Relaxed surfaces of MnGa4Al (I4/mcm)

Miller indices refer to the conventional cell with roughly a = 6.4 Å, c = 9.8 Å. A slab's termination, or an adsorbate's site, needn't be the most stable one. Unless it was free, the lattice is the bulk crystal's, which may come from another functional.

A (110) slab (8 Al, 32 Ga and 8 Mn atoms), relaxed in RPBE with the first 24 atoms held:
48
Lattice="9.1234 0 0 0 10.0072 0 0 0 21.9466" pbc="T T F"
Ga 6.843 1.412 6.044
Ga 2.281 3.592 6.044
Ga 2.281 6.416 6.044
Ga 6.843 8.595 6.044
Al 4.597 0 6.691
Al 9.089 0 6.691
Al 0.035 5.004 6.691
Al 4.527 5.004 6.691
Mn 0 2.502 6.805
Mn 4.562 2.502 6.805
Mn 0 7.505 6.805
Mn 4.562 7.505 6.805
Ga 2.281 1.336 7.275
Ga 6.843 3.667 7.275
Ga 6.843 6.34 7.275
Ga 2.281 8.671 7.275
Ga 5.386 1.418 8.995
Ga 8.299 1.418 8.995
Ga 0.824 3.586 8.995
Ga 3.738 3.586 8.995
Ga 0.824 6.421 8.995
Ga 3.738 6.421 8.995
Ga 5.386 8.59 8.995
Ga 8.299 8.59 8.995
Ga 2.281 1.364 10.433
Ga 6.843 3.639 10.433
Ga 6.843 6.368 10.433
Ga 2.281 8.643 10.433
Al 4.577 0 11.236
Al 9.108 0 11.236
Mn 0 2.502 11.246
Mn 4.562 2.502 11.246
Al 0.015 5.004 11.236
Al 4.546 5.004 11.236
Mn 0 7.505 11.246
Mn 4.562 7.505 11.246
Ga 6.843 1.434 11.908
Ga 2.281 3.57 11.908
Ga 2.281 6.438 11.908
Ga 6.843 8.573 11.908
Ga 0.939 1.379 13.464
Ga 3.622 1.379 13.464
Ga 5.501 3.624 13.464
Ga 8.184 3.624 13.464
Ga 5.501 6.383 13.464
Ga 8.184 6.383 13.464
Ga 0.939 8.628 13.464
Ga 3.622 8.628 13.464

A (110) slab with N added as an adsorbate (8 Al, 32 Ga, 8 Mn and 1 N atoms, net moment 0.6 μB), relaxed in RPBE with the first 24 atoms held:
49
Lattice="9.1234 0 0 0 10.0072 0 0 0 21.9466" pbc="T T F"
Ga 0.938 1.381 5.941
Ga 3.623 1.381 5.941
Ga 5.5 3.622 5.941
Ga 8.185 3.622 5.941
Ga 5.5 6.385 5.941
Ga 8.185 6.385 5.941
Ga 0.938 8.626 5.941
Ga 3.623 8.626 5.941
Ga 6.843 1.414 7.489
Ga 2.281 3.59 7.489
Ga 2.281 6.417 7.489
Ga 6.843 8.594 7.489
Al 0 0 8.171
Al 4.562 0 8.171
Mn 0 2.502 8.171
Mn 4.562 2.502 8.171
Al 0 5.004 8.171
Al 4.562 5.004 8.171
Mn 0 7.505 8.171
Mn 4.562 7.505 8.171
Ga 2.281 1.418 8.995
Ga 6.843 3.586 8.995
Ga 6.843 6.421 8.995
Ga 2.281 8.59 8.995
Ga 8.226 1.379 10.4
Ga 5.345 1.452 10.437
Ga 0.805 3.562 10.415
Ga 3.677 3.653 10.444
Ga 0.808 6.392 10.426
Ga 3.801 6.398 10.429
Ga 5.399 8.628 10.427
Ga 8.255 8.589 10.408
Ga 2.189 1.217 11.931
Ga 6.78 6.289 11.989
Ga 2.203 8.557 11.952
Ga 6.721 3.665 12.342
Mn 9.02 2.449 12.6
Mn 4.428 2.464 12.603
Mn 9.047 7.458 12.582
Al 9.101 4.957 12.675
Mn 4.474 7.463 12.676
Al 4.486 9.964 12.704
Al 9.033 9.951 12.754
Al 4.415 4.904 12.938
Ga 6.73 1.316 13.305
Ga 6.777 8.54 13.282
Ga 2.157 3.341 13.37
N 3.75 6.34 13.933
Ga 1.874 6.669 13.861

A (110) slab (8 Al, 32 Ga and 8 Mn atoms), relaxed in RPBE with the first 24 atoms held:
48
Lattice="9.1234 0 0 0 10.0072 0 0 0 21.9466" pbc="T T F"
Ga 0.938 1.381 5.941
Ga 3.623 1.381 5.941
Ga 5.5 3.622 5.941
Ga 8.185 3.622 5.941
Ga 5.5 6.385 5.941
Ga 8.185 6.385 5.941
Ga 0.938 8.626 5.941
Ga 3.623 8.626 5.941
Ga 6.843 1.414 7.489
Ga 2.281 3.59 7.489
Ga 2.281 6.417 7.489
Ga 6.843 8.594 7.489
Al 0 0 8.171
Al 4.562 0 8.171
Mn 0 2.502 8.171
Mn 4.562 2.502 8.171
Al 0 5.004 8.171
Al 4.562 5.004 8.171
Mn 0 7.505 8.171
Mn 4.562 7.505 8.171
Ga 2.281 1.418 8.995
Ga 6.843 3.586 8.995
Ga 6.843 6.421 8.995
Ga 2.281 8.59 8.995
Ga 5.389 1.413 10.421
Ga 8.262 1.407 10.409
Ga 0.831 3.599 10.422
Ga 3.697 3.604 10.409
Ga 0.826 6.418 10.422
Ga 3.701 6.411 10.41
Ga 5.393 8.6 10.421
Ga 8.256 8.606 10.409
Ga 2.239 1.336 12.115
Ga 6.801 3.671 12.126
Ga 6.8 6.34 12.117
Ga 2.239 8.674 12.122
Mn 4.519 2.503 12.61
Mn 9.08 2.505 12.609
Mn 4.517 7.507 12.61
Mn 9.08 7.507 12.61
Al 4.561 0.001 12.701
Al 9.044 0.002 12.704
Al 0 5.006 12.706
Al 4.483 5.005 12.708
Ga 6.801 1.415 13.363
Ga 2.239 3.589 13.361
Ga 2.24 6.421 13.365
Ga 6.8 8.593 13.361

A (110) slab (12 Al, 48 Ga and 12 Mn atoms), relaxed in r2SCAN with the first 24 atoms held:
72
Lattice="8.985 0 0 0 9.8567 0 0 0 26.3367" pbc="T T F"
Ga 5.318 1.398 11.633
Ga 8.16 1.398 11.633
Ga 0.825 3.53 11.633
Ga 3.667 3.53 11.633
Ga 0.825 6.326 11.633
Ga 3.667 6.326 11.633
Ga 5.318 8.459 11.633
Ga 8.16 8.459 11.633
Ga 2.246 1.398 13.053
Ga 6.739 3.53 13.053
Ga 6.739 6.326 13.053
Ga 2.246 8.459 13.053
Al 0 0 13.879
Al 4.493 0 13.879
Mn 0 2.464 13.879
Mn 4.493 2.464 13.879
Al 0 4.928 13.879
Al 4.493 4.928 13.879
Mn 0 7.392 13.879
Mn 4.493 7.392 13.879
Ga 6.739 1.398 14.704
Ga 2.246 3.53 14.704
Ga 2.246 6.326 14.704
Ga 6.739 8.459 14.704
Ga 0.934 1.348 7.235
Ga 3.558 1.348 7.235
Ga 5.427 3.581 7.235
Ga 8.051 3.581 7.235
Ga 5.427 6.276 7.235
Ga 8.051 6.276 7.235
Ga 0.934 8.509 7.235
Ga 3.558 8.509 7.235
Ga 6.739 1.401 8.763
Ga 2.246 3.527 8.763
Ga 2.246 6.329 8.763
Ga 6.739 8.456 8.763
Al 4.507 0 9.426
Al 8.971 0 9.426
Mn 0 2.464 9.373
Mn 4.493 2.464 9.373
Al 0.014 4.928 9.426
Al 4.478 4.928 9.426
Mn 0 7.392 9.373
Mn 4.493 7.392 9.373
Ga 2.246 1.343 10.218
Ga 6.739 3.586 10.218
Ga 6.739 6.271 10.218
Ga 2.246 8.514 10.218
Ga 0.882 1.403 16.074
Ga 3.611 1.403 16.074
Ga 5.374 3.525 16.074
Ga 8.103 3.525 16.074
Ga 5.374 6.331 16.074
Ga 8.103 6.331 16.074
Ga 0.882 8.454 16.074
Ga 3.611 8.454 16.074
Ga 6.739 1.314 17.688
Ga 2.246 3.614 17.688
Ga 2.246 6.242 17.688
Ga 6.739 8.543 17.688
Al 0.049 0 18.248
Al 4.443 0 18.248
Al 4.542 4.928 18.248
Al 8.936 4.928 18.248
Mn 0 2.464 18.301
Mn 4.493 2.464 18.301
Mn 0 7.392 18.301
Mn 4.493 7.392 18.301
Ga 2.246 1.382 18.969
Ga 6.739 3.546 18.969
Ga 6.739 6.311 18.969
Ga 2.246 8.474 18.969

A (100) slab (8 Al, 32 Ga and 8 Mn atoms), relaxed in r2SCAN:
48
Lattice="6.3534 0 0 0 9.8567 0 0 0 25.8194" pbc="T T F"
Ga 4.387 2.279 6.976
Ga 1.94 2.647 6.976
Ga 1.94 7.208 6.976
Ga 4.387 7.576 6.976
Al 6.177 -0.001 7.94
Al 0.149 4.928 7.94
Mn 6.34 2.463 8.219
Mn 6.34 7.392 8.219
Ga 1.91 1.317 9.393
Ga 4.416 3.609 9.393
Ga 4.416 6.246 9.393
Ga 1.91 8.538 9.393
Ga 5.254 1.307 10.229
Ga 1.072 3.62 10.229
Ga 1.072 6.235 10.229
Ga 5.254 8.548 10.229
Al 3.177 -0.001 11.36
Mn 3.163 2.463 11.362
Al 3.149 4.928 11.36
Mn 3.163 7.392 11.362
Ga 0.967 1.41 12.282
Ga 5.359 3.517 12.282
Ga 5.359 6.339 12.282
Ga 0.967 8.445 12.282
Ga 4.144 1.41 13.522
Ga 2.182 3.517 13.522
Ga 2.182 6.338 13.522
Ga 4.144 8.445 13.522
Al 0.001 -0.001 14.444
Mn 6.34 2.463 14.442
Al 6.326 4.928 14.444
Mn 6.34 7.392 14.442
Ga 2.078 1.307 15.575
Ga 4.248 3.62 15.575
Ga 4.248 6.235 15.575
Ga 2.078 8.548 15.575
Ga 5.087 1.317 16.411
Ga 1.24 3.609 16.411
Ga 1.24 6.246 16.411
Ga 5.087 8.538 16.411
Mn 3.163 2.463 17.585
Mn 3.163 7.392 17.585
Al 3 -0.001 17.864
Al 3.326 4.928 17.864
Ga 1.21 2.28 18.828
Ga 5.116 2.647 18.828
Ga 5.116 7.208 18.828
Ga 1.21 7.576 18.828

A (211) slab (16 Al, 64 Ga and 16 Mn atoms), relaxed in r2SCAN:
96
Lattice="11.7268 0 0 -4.8426 12.4271 0 0 0 25.2006" pbc="T T F"
Al -2.643 9.582 7.378
Mn 1.882 2.175 7.766
Mn -0.48 8.278 7.808
Ga 5.858 6.859 8.089
Ga 8.525 0.897 8.169
Ga -0.807 5.652 8.207
Ga -3.126 12.044 8.202
Ga 3.966 3.675 8.274
Ga -0.644 10.874 8.292
Ga 1.635 9.757 8.371
Al 4.102 1.051 8.49
Ga 9.567 3.336 8.501
Ga 6.888 9.199 8.536
Al 1.606 7.089 8.616
Ga 8.159 5.554 8.687
Ga 5.832 11.738 8.753
Ga 1.524 4.462 8.949
Ga 6.379 2.369 9.019
Ga 3.907 8.51 9.061
Mn 1.412 12.25 9.086
Ga -0.105 1.767 9.23
Mn 3.762 5.986 9.234
Ga -2.409 7.811 9.409
Al 5.813 4.833 9.94
Al 3.437 11.067 9.886
Ga 2.463 2.008 10.425
Mn 7.913 3.699 10.544
Ga 0.038 8.211 10.509
Mn 5.499 9.875 10.517
Ga -4.086 11.483 10.781
Ga -1.738 5.271 10.879
Ga 7.706 1.109 10.992
Ga 4.796 0.545 11.108
Ga 5.211 7.31 11.055
Al 9.989 2.566 11.238
Ga 2.307 6.769 11.239
Al 7.541 8.729 11.246
Ga 1.082 10.54 11.213
Ga 3.478 4.351 11.297
Ga 0.607 4.016 11.569
Ga 5.227 12.246 11.682
Mn 0.374 1.445 11.82
Ga 7.581 6.03 11.775
Ga -2.018 10.21 11.817
Mn -2.085 7.64 11.972
Ga 5.866 3.148 12.07
Ga 3.45 9.413 12.076
Al 2.454 0.348 12.563
Al -0.032 6.431 12.636
Ga 8.286 3.632 13.13
Ga 5.858 9.796 13.124
Mn -0.336 11.565 13.226
Ga 6.569 0.748 13.423
Mn 2.048 5.332 13.379
Ga -0.402 8.995 13.38
Ga 4.078 6.96 13.519
Ga 1.814 2.76 13.634
Ga 10.671 2.425 13.901
Ga 0.113 0.005 13.958
Al 4.159 4.212 13.96
Ga 8.224 8.664 13.986
Al 1.764 10.477 13.954
Ga -2.375 6.232 14.09
Ga 4.093 11.896 14.144
Ga 6.442 5.671 14.208
Ga 4.163 1.507 14.317
Ga 1.665 7.722 14.42
Mn 6.236 3.08 14.655
Mn 3.806 9.331 14.683
Ga -2.458 10.994 14.689
Ga -0.042 4.77 14.774
Al 8.335 1.946 15.26
Al 5.868 8.138 15.313
Ga -0.013 11.398 15.789
Mn 10.387 0.794 15.965
Ga 2.525 5.01 15.968
Mn 7.894 6.957 16.112
Ga 5.399 10.697 16.137
Ga 7.768 4.411 16.18
Ga 0.895 2.318 16.253
Ga 5.988 1.227 16.514
Ga 3.474 7.469 16.451
Al -4.026 12.118 16.581
Ga 4.584 3.447 16.699
Al -1.681 5.73 16.709
Ga 2.416 10.008 16.662
Ga 7.671 9.449 16.827
Ga 10.181 3.105 16.927
Ga -1.777 8.333 16.909
Ga 3.227 1.132 16.988
Ga 5.623 5.885 17.031
Ga 0.706 7.165 16.995
Ga 3.447 12.347 17.111
Mn 0.539 4.606 17.434
Mn -1.941 10.931 17.39
Al 0.221 9.627 17.821

A (101) slab (8 Al, 32 Ga and 8 Mn atoms), relaxed in r2SCAN:
48
Lattice="6.3534 0 0 0 11.7268 0 0 0 25.494" pbc="T T F"
Mn 0.026 9.358 7.361
Ga 4.194 10.613 7.571
Ga 4.659 7.649 7.928
Ga 4.271 1.321 8.677
Al 3.103 5.691 8.827
Ga 0.986 7.37 8.778
Ga 2.126 9.818 8.79
Al 0.102 11.507 8.859
Ga 4.887 3.872 9.074
Ga 2.164 3.467 9.809
Mn 0.054 2.076 9.98
Ga 5.338 9.368 10.049
Mn 3.187 7.886 10.118
Ga 2.217 0.65 10.211
Ga 5.361 6.363 10.341
Ga 5.238 0.112 11.263
Al 0.021 4.103 11.45
Ga 2.164 5.862 11.439
Al 3.09 10.016 11.404
Ga 4.088 2.566 11.461
Ga 0.966 8.29 11.517
Ga 1.034 1.762 12.394
Ga 4.252 7.66 12.435
Mn 3.165 0.386 12.7
Mn 6.342 6.176 12.799
Ga 4.211 4.8 13.106
Ga 1.076 10.628 13.065
Al 3.198 2.459 14.049
Ga 0.911 3.997 14.038
Ga 4.142 10 13.982
Ga 5.341 0.701 14.059
Al 6.266 8.273 14.094
Ga 2.063 6.451 14.234
Ga 2.184 0.2 15.159
Ga 5.393 5.913 15.288
Ga 2.162 8.922 15.45
Mn 0.01 10.403 15.38
Mn 3.23 4.486 15.52
Ga 5.34 3.095 15.689
Ga 1.708 2.691 16.424
Al 3.278 6.783 16.639
Al 6.28 0.871 16.672
Ga 5.302 8.471 16.708
Ga 4.163 10.92 16.72
Ga 1.094 5.243 16.821
Ga 1.484 10.641 17.571
Ga 1.018 7.68 17.928
Mn 3.204 8.932 18.138
